Relaxed structures: Fm-3m CaO(100) on I-4 Cu2ZnSnS4(001)

5 cells of CaO(100) on 2 of Cu2ZnSnS4(001), with [031] along [110]; the film is strained by +0.7% and +0.7% in the plane and −0.1% along its normal. The learned potential PET-MAD placed the film on the substrate, for up to three pairs of terminations. DFT then relaxed up to 6 Å on each side of the interface, with the rest of the substrate held and the rest of the film rigid, and the same atoms of each slab alone.

The strained slab of Fm-3m CaO(100) alone (40 Ca and 40 O atoms), relaxed in r2SCAN+rVV10:
80
Lattice="5.3958 5.3958 0 -5.3958 5.3958 0 0 0 30.24" pbc="T T F"
O 1.761 2.44 6.818
Ca -0.397 3.519 6.797
O -2.556 4.598 6.818
Ca 2.841 4.598 6.797
Ca -4.713 5.677 6.797
O 0.682 5.677 6.818
Ca -1.476 6.756 6.797
O 3.919 6.756 6.818
Ca 1.762 7.835 6.797
O -0.397 8.915 6.818
Ca 1.761 2.44 9.148
O -0.397 3.519 9.138
Ca -2.555 4.598 9.148
O 2.84 4.598 9.138
O -4.714 5.677 9.138
Ca 0.682 5.677 9.148
O -1.476 6.757 9.138
Ca 3.92 6.756 9.148
O 1.761 7.836 9.138
Ca -0.397 8.915 9.148
O 1.761 2.441 11.528
Ca -0.397 3.52 11.528
O -2.556 4.599 11.528
Ca 2.84 4.599 11.528
Ca -4.714 5.678 11.528
O 0.682 5.678 11.528
Ca -1.477 6.757 11.528
O 3.919 6.757 11.528
Ca 1.761 7.836 11.528
O -0.397 8.915 11.528
Ca 1.761 2.441 13.923
O -0.397 3.52 13.923
Ca -2.556 4.599 13.923
O 2.84 4.599 13.923
O -4.714 5.678 13.923
Ca 0.682 5.678 13.923
O -1.477 6.757 13.923
Ca 3.919 6.757 13.923
O 1.761 7.836 13.923
Ca -0.397 8.915 13.923
O 1.761 2.441 16.317
Ca -0.397 3.52 16.317
O -2.556 4.599 16.317
Ca 2.84 4.599 16.317
Ca -4.714 5.678 16.317
O 0.682 5.678 16.317
Ca -1.477 6.757 16.317
O 3.919 6.757 16.317
Ca 1.761 7.836 16.317
O -0.397 8.915 16.317
Ca 1.761 2.441 18.712
O -0.397 3.52 18.712
Ca -2.556 4.599 18.712
O 2.84 4.599 18.712
O -4.714 5.678 18.712
Ca 0.682 5.678 18.712
O -1.477 6.757 18.712
Ca 3.919 6.757 18.712
O 1.761 7.836 18.712
Ca -0.397 8.915 18.712
O 1.761 2.439 21.087
Ca -0.397 3.52 21.096
O -2.555 4.597 21.087
Ca 2.841 4.599 21.096
Ca -4.713 5.678 21.096
O 0.682 5.676 21.087
Ca -1.476 6.758 21.096
O 3.92 6.755 21.087
Ca 1.762 7.837 21.096
O -0.397 8.914 21.087
O -0.399 3.519 23.423
O 2.838 4.598 23.423
O -4.716 5.677 23.423
O -1.478 6.756 23.423
O 1.759 7.835 23.423
Ca 1.761 2.44 23.452
Ca -2.556 4.598 23.452
Ca 0.681 5.677 23.452
Ca 3.919 6.756 23.452
Ca -0.398 8.915 23.452

The interface (40 Ca, 20 Cu, 40 O, 40 S, 10 Sn and 10 Zn atoms), relaxed in r2SCAN+rVV10:
160
Lattice="5.3958 5.3958 0 -5.3958 5.3958 0 0 0 60.48" pbc="T T F"
Cu 2.668 2.717 7.933
Zn 0.033 10.752 8.105
S -1.291 3.991 8.493
S 1.276 6.786 8.488
S 1.306 1.464 8.888
S -1.312 9.31 8.884
Cu -0.228 2.874 10.105
Sn -2.445 5.202 10.08
Sn 2.458 5.595 10.07
Cu 0.237 7.917 10.102
S -1.304 1.371 11.476
S 1.247 4.002 11.474
S -1.238 6.794 11.48
S 1.303 9.428 11.472
Zn -2.701 2.701 12.783
Zn 2.698 2.699 12.754
Cu 0.001 5.392 12.797
Cu 5.391 5.397 12.766
S -1.393 4.125 14.073
S 4.003 4.125 14.073
S -4.003 6.666 14.073
S 1.393 6.666 14.073
Sn 0 2.698 15.465
Cu -2.698 5.396 15.465
Cu 2.698 5.396 15.465
Sn 0 8.094 15.465
S -3.968 4.091 16.858
S 1.427 4.091 16.858
S -1.427 6.701 16.858
S 3.968 6.701 16.858
Zn 0 0 18.157
Cu -2.698 2.698 18.157
Cu 2.698 2.698 18.157
Zn 0 5.396 18.157
S 1.305 1.427 19.457
S -1.305 3.968 19.457
S 1.305 6.823 19.457
S -1.305 9.364 19.457
Cu 0 2.698 20.85
Sn -2.698 5.396 20.85
Sn 2.698 5.396 20.85
Cu 0 8.094 20.85
S -1.27 1.393 22.242
S 1.27 4.003 22.242
S -1.27 6.789 22.242
S 1.27 9.399 22.242
Cu 0 0 23.542
Zn -2.698 2.698 23.542
Zn 2.698 2.698 23.542
Cu 0 5.396 23.542
S -1.393 4.125 24.842
S 4.003 4.125 24.842
S -4.003 6.666 24.842
S 1.393 6.666 24.842
Sn 0 2.698 26.234
Cu -2.698 5.396 26.234
Cu 2.698 5.396 26.234
Sn 0 8.094 26.234
S -3.968 4.091 27.627
S 1.427 4.091 27.627
S -1.427 6.701 27.627
S 3.968 6.701 27.627
Zn -5.372 5.41 28.933
Zn -0.02 5.371 28.928
Cu -2.694 8.096 28.923
Cu 2.685 8.086 28.925
S 1.281 1.479 30.229
S -1.348 3.963 30.249
S 1.311 6.789 30.208
S -1.266 9.342 30.197
Sn 2.63 5.261 31.591
Sn -2.582 5.565 31.618
Cu 0.102 8.14 31.633
Cu -0.151 2.647 31.679
S 1.492 3.613 32.94
S -4.33 4.438 32.893
S -1.022 6.768 33.071
S 3.809 6.81 33.065
Zn 2.011 8.025 33.804
Cu 0.389 5.29 33.892
O 1.813 8.169 35.724
Ca 1.802 2.822 35.799
Ca -4.707 5.091 35.811
Ca -1.426 3.947 35.938
O 0.678 5.067 35.873
Ca 2.972 6.006 35.878
Ca -0.509 7.205 35.907
O -0.346 1.814 36.008
O -2.57 6.058 36.021
O -1.436 9.332 35.998
O -1.463 3.927 38.238
O -4.681 4.982 38.244
O 2.85 6.104 38.236
O -0.354 7.17 38.25
Ca 1.777 8.241 38.25
Ca -0.353 1.775 38.27
O 1.782 2.877 38.252
Ca 0.719 5.016 38.252
Ca -2.559 6.094 38.277
Ca -1.451 9.328 38.276
O -0.374 1.775 40.639
Ca 1.785 2.854 40.639
Ca -1.453 3.933 40.639
Ca -4.69 5.012 40.639
O 0.706 5.012 40.639
O -2.532 6.091 40.639
Ca 2.864 6.091 40.639
Ca -0.374 7.17 40.639
O 1.785 8.249 40.639
O -1.453 9.329 40.639
Ca -0.374 1.775 43.033
O 1.785 2.854 43.033
O -1.453 3.933 43.033
O -4.69 5.012 43.033
Ca 0.706 5.012 43.033
Ca -2.532 6.091 43.033
O 2.864 6.091 43.033
O -0.374 7.17 43.033
Ca 1.785 8.249 43.033
Ca -1.453 9.329 43.033
O -0.374 1.775 45.428
Ca 1.785 2.854 45.428
Ca -1.453 3.933 45.428
Ca -4.69 5.012 45.428
O 0.706 5.012 45.428
O -2.532 6.091 45.428
Ca 2.864 6.091 45.428
Ca -0.374 7.17 45.428
O 1.785 8.249 45.428
O -1.453 9.329 45.428
Ca -0.374 1.775 47.823
O 1.785 2.854 47.823
O -1.453 3.933 47.823
O -4.69 5.012 47.823
Ca 0.706 5.012 47.823
Ca -2.532 6.091 47.823
O 2.864 6.091 47.823
O -0.374 7.17 47.823
Ca 1.785 8.249 47.823
Ca -1.453 9.329 47.823
O -0.375 1.775 50.198
Ca 1.785 2.855 50.207
Ca -1.452 3.934 50.207
Ca -4.69 5.013 50.207
O 0.704 5.012 50.198
O -2.534 6.092 50.198
Ca 2.864 6.092 50.207
Ca -0.373 7.171 50.207
O 1.783 8.25 50.198
O -1.454 9.329 50.198
O 1.784 2.852 52.533
O -1.454 3.931 52.533
O -4.691 5.01 52.533
O 2.863 6.089 52.533
O -0.375 7.169 52.533
Ca -0.374 1.774 52.563
Ca 0.705 5.012 52.563
Ca -2.532 6.091 52.563
Ca 1.784 8.249 52.563
Ca -1.453 9.328 52.563
